Relaxed crystal structures

Ga7AlAs8 (F-43m), relaxed in r2SCAN+rVV10:
{"group": "F-43m", "cell": {"a": 11.298}, "sites": [["Ga", "4a", 0, 0, 0], ["Ga", "24g", 0.0002, 0.25, 0.25], ["Al", "4b", 0.5, 0.5, 0.5], ["As", "16e", 0.3751, 0.3751, 0.3751], ["As", "16e", 0.875, 0.875, 0.875]]}
